Relaxed structures from a DFT study of atomic Cl adsorbed on Ru(0001), with a quarter layer of O in hcp hollows (2×2)

They can include metastable forms and reference structures, such as a clean host or a free molecule. Learned potentials proposed many of the starting structures, and made any amorphous part.

A slab (ClO4Ru64), relaxed in r2SCAN+rVV10 with the first 32 atoms held:
69
Lattice="10.788 0 0 -5.394 9.3427 0 0 0 24" pbc="T T F"
Ru 0 1.557 5
Ru 2.697 1.557 5
Ru 5.394 1.557 5
Ru 8.091 1.557 5
Ru -1.349 3.893 5
Ru 1.349 3.893 5
Ru 4.045 3.893 5
Ru 6.743 3.893 5
Ru -2.697 6.229 5
Ru 0 6.229 5
Ru 2.697 6.229 5
Ru 5.394 6.229 5
Ru -4.045 8.564 5
Ru -1.349 8.564 5
Ru 1.349 8.564 5
Ru 4.045 8.564 5
Ru 1.349 0.779 7.126
Ru 4.045 0.779 7.126
Ru 6.743 0.779 7.126
Ru 9.44 0.779 7.126
Ru 0 3.114 7.126
Ru 2.697 3.114 7.126
Ru 5.394 3.114 7.126
Ru 8.091 3.114 7.126
Ru -1.349 5.45 7.126
Ru 1.349 5.45 7.126
Ru 4.045 5.45 7.126
Ru 6.743 5.45 7.126
Ru -2.697 7.786 7.126
Ru 0 7.786 7.126
Ru 2.697 7.786 7.126
Ru 5.394 7.786 7.126
Ru 0.005 1.555 9.233
Ru 5.399 1.556 9.232
Ru -2.693 6.225 9.233
Ru 2.703 6.226 9.21
Ru 2.703 1.533 9.272
Ru 8.097 1.524 9.264
Ru -1.317 3.905 9.264
Ru 1.323 3.909 9.266
Ru 4.073 3.904 9.268
Ru 6.713 3.91 9.263
Ru 0.006 6.2 9.267
Ru 5.398 6.199 9.268
Ru -4.022 8.571 9.272
Ru -1.372 8.578 9.269
Ru 1.377 8.574 9.267
Ru 4.019 8.579 9.266
Ru 2.695 3.142 11.264
Ru 8.089 3.116 11.259
Ru 0.02 7.775 11.263
Ru 5.369 7.774 11.264
Ru 6.833 0.727 11.356
Ru 9.352 0.732 11.356
Ru 1.396 0.751 11.368
Ru 4.001 0.756 11.37
Ru -0.003 3.213 11.356
Ru 5.394 3.213 11.356
Ru -1.259 5.397 11.356
Ru 1.272 5.408 11.358
Ru 4.127 5.403 11.359
Ru 6.657 5.401 11.356
Ru -2.7 7.837 11.37
Ru 2.696 7.873 11.358
O -0.057 1.59 12.487
O 5.458 1.589 12.485
O -2.692 6.159 12.485
O 2.702 6.226 12.499
Cl 2.701 -0.001 13.34

A slab (ClO4Ru64), relaxed in rev-vdW-DF2 with the first 32 atoms held:
69
Lattice="10.8452 0 0 -5.4226 9.3922 0 0 0 24.1272" pbc="T T F"
Ru 0 1.565 5.027
Ru 2.711 1.565 5.027
Ru 5.423 1.565 5.027
Ru 8.134 1.565 5.027
Ru -1.356 3.914 5.027
Ru 1.356 3.914 5.027
Ru 4.066 3.914 5.027
Ru 6.779 3.914 5.027
Ru -2.711 6.262 5.027
Ru 0 6.262 5.027
Ru 2.711 6.262 5.027
Ru 5.423 6.262 5.027
Ru -4.066 8.609 5.027
Ru -1.356 8.609 5.027
Ru 1.356 8.609 5.027
Ru 4.066 8.609 5.027
Ru 1.356 0.783 7.164
Ru 4.066 0.783 7.164
Ru 6.779 0.783 7.164
Ru 9.49 0.783 7.164
Ru 0 3.131 7.164
Ru 2.711 3.131 7.164
Ru 5.423 3.131 7.164
Ru 8.134 3.131 7.164
Ru -1.356 5.479 7.164
Ru 1.356 5.479 7.164
Ru 4.066 5.479 7.164
Ru 6.779 5.479 7.164
Ru -2.711 7.827 7.164
Ru 0 7.827 7.164
Ru 2.711 7.827 7.164
Ru 5.423 7.827 7.164
Ru 2.717 1.544 9.321
Ru 8.139 1.534 9.311
Ru 0.005 1.562 9.283
Ru 5.428 1.564 9.283
Ru -1.326 3.925 9.311
Ru 1.334 3.928 9.312
Ru 4.092 3.923 9.315
Ru 6.751 3.929 9.31
Ru 0.006 6.235 9.314
Ru 5.427 6.236 9.315
Ru -2.707 6.258 9.283
Ru 2.717 6.258 9.26
Ru -4.046 8.616 9.32
Ru -1.376 8.621 9.317
Ru 1.382 8.618 9.314
Ru 4.044 8.622 9.312
Ru 8.132 3.132 11.321
Ru 2.71 3.159 11.327
Ru 0.022 7.814 11.326
Ru 5.398 7.814 11.327
Ru 6.87 0.731 11.416
Ru 9.406 0.736 11.415
Ru 1.402 0.756 11.428
Ru 4.026 0.76 11.429
Ru -0.002 3.227 11.415
Ru 5.423 3.227 11.416
Ru -1.265 5.426 11.416
Ru 1.282 5.437 11.417
Ru 4.148 5.432 11.418
Ru 6.695 5.43 11.416
Ru -2.712 7.874 11.429
Ru 2.711 7.912 11.417
O -0.058 1.599 12.553
O 5.489 1.597 12.551
O -2.705 6.189 12.551
O 2.717 6.258 12.564
Cl -2.706 9.389 13.395

A slab (ClO4Ru64), relaxed in vdW-DF2 with the first 32 atoms held:
69
Lattice="11.1785 0 0 -5.5893 9.6809 0 0 0 24.8688" pbc="T T F"
Ru 0 1.613 5.181
Ru 2.795 1.613 5.181
Ru 5.589 1.613 5.181
Ru 8.384 1.613 5.181
Ru -1.398 4.034 5.181
Ru 1.398 4.034 5.181
Ru 4.191 4.034 5.181
Ru 6.987 4.034 5.181
Ru -2.795 6.455 5.181
Ru 0 6.455 5.181
Ru 2.795 6.455 5.181
Ru 5.589 6.455 5.181
Ru -4.191 8.874 5.181
Ru -1.398 8.874 5.181
Ru 1.398 8.874 5.181
Ru 4.191 8.874 5.181
Ru 1.398 0.807 7.384
Ru 4.191 0.807 7.384
Ru 6.987 0.807 7.384
Ru 9.782 0.807 7.384
Ru 0 3.227 7.384
Ru 2.795 3.227 7.384
Ru 5.589 3.227 7.384
Ru 8.384 3.227 7.384
Ru -1.398 5.647 7.384
Ru 1.398 5.647 7.384
Ru 4.191 5.647 7.384
Ru 6.987 5.647 7.384
Ru -2.795 8.068 7.384
Ru 0 8.068 7.384
Ru 2.795 8.068 7.384
Ru 5.589 8.068 7.384
Ru 2.8 6.452 9.536
Ru 0.008 1.609 9.567
Ru 2.8 1.588 9.608
Ru 5.589 1.61 9.567
Ru 8.388 1.577 9.599
Ru -1.363 4.049 9.598
Ru 4.221 4.048 9.604
Ru 1.369 4.053 9.6
Ru 6.954 4.053 9.596
Ru 0.006 6.421 9.603
Ru 5.591 6.421 9.604
Ru -2.791 6.457 9.567
Ru -4.167 8.883 9.607
Ru -1.422 8.889 9.603
Ru 1.429 8.886 9.603
Ru 4.162 8.889 9.6
Ru 8.382 3.229 11.657
Ru 2.792 3.257 11.665
Ru 0.022 8.055 11.663
Ru 5.562 8.055 11.665
Ru 7.092 0.747 11.771
Ru 1.455 0.774 11.775
Ru 4.139 0.779 11.776
Ru 9.682 0.752 11.769
Ru -0.003 3.341 11.769
Ru 5.59 3.341 11.77
Ru -1.293 5.586 11.771
Ru 1.309 5.598 11.773
Ru 4.287 5.593 11.774
Ru 6.888 5.59 11.77
Ru -2.797 8.128 11.776
Ru 2.794 8.169 11.773
O -0.058 1.647 12.891
O 5.656 1.645 12.89
O -2.789 6.381 12.89
O 2.799 6.452 12.907
Cl -2.788 9.677 13.871

A slab (ClO4Ru64), relaxed in RPBE with the first 32 atoms held:
69
Lattice="10.939 0 0 -5.4695 9.4735 0 0 0 24.336" pbc="T T F"
Ru 0 1.579 5.07
Ru 2.735 1.579 5.07
Ru 5.47 1.579 5.07
Ru 8.204 1.579 5.07
Ru -1.368 3.947 5.07
Ru 1.368 3.947 5.07
Ru 4.102 3.947 5.07
Ru 6.837 3.947 5.07
Ru -2.735 6.316 5.07
Ru 0 6.316 5.07
Ru 2.735 6.316 5.07
Ru 5.469 6.316 5.07
Ru -4.102 8.684 5.07
Ru -1.368 8.684 5.07
Ru 1.368 8.684 5.07
Ru 4.102 8.684 5.07
Ru 1.368 0.79 7.226
Ru 4.102 0.79 7.226
Ru 6.837 0.79 7.226
Ru 9.572 0.79 7.226
Ru 0 3.158 7.226
Ru 2.735 3.158 7.226
Ru 5.469 3.158 7.226
Ru 8.204 3.158 7.226
Ru -1.368 5.526 7.226
Ru 1.368 5.526 7.226
Ru 4.102 5.526 7.226
Ru 6.837 5.526 7.226
Ru -2.735 7.895 7.226
Ru 0 7.895 7.226
Ru 2.735 7.895 7.226
Ru 5.47 7.895 7.226
Ru 2.74 6.313 9.335
Ru 8.21 1.545 9.393
Ru 0.007 1.575 9.361
Ru 2.74 1.554 9.405
Ru 5.473 1.577 9.361
Ru -1.335 3.96 9.393
Ru 1.342 3.964 9.394
Ru 4.13 3.959 9.398
Ru 6.807 3.965 9.391
Ru -2.731 6.315 9.361
Ru 0.006 6.286 9.396
Ru 5.473 6.286 9.397
Ru -4.078 8.692 9.405
Ru -1.391 8.698 9.402
Ru 1.397 8.694 9.396
Ru 4.075 8.698 9.395
Ru 2.733 3.187 11.418
Ru 8.203 3.159 11.411
Ru 0.022 7.882 11.416
Ru 5.444 7.882 11.418
Ru 6.93 0.738 11.512
Ru 9.485 0.743 11.511
Ru 1.415 0.763 11.53
Ru 4.06 0.767 11.531
Ru -0.003 3.257 11.511
Ru 5.471 3.257 11.512
Ru -1.276 5.471 11.512
Ru 1.292 5.484 11.514
Ru 4.184 5.479 11.516
Ru 6.752 5.475 11.512
Ru -2.736 7.943 11.531
Ru 2.734 7.981 11.514
O -0.062 1.615 12.66
O 5.54 1.613 12.658
O -2.729 6.238 12.658
O 2.74 6.313 12.674
Cl -2.729 9.47 13.535
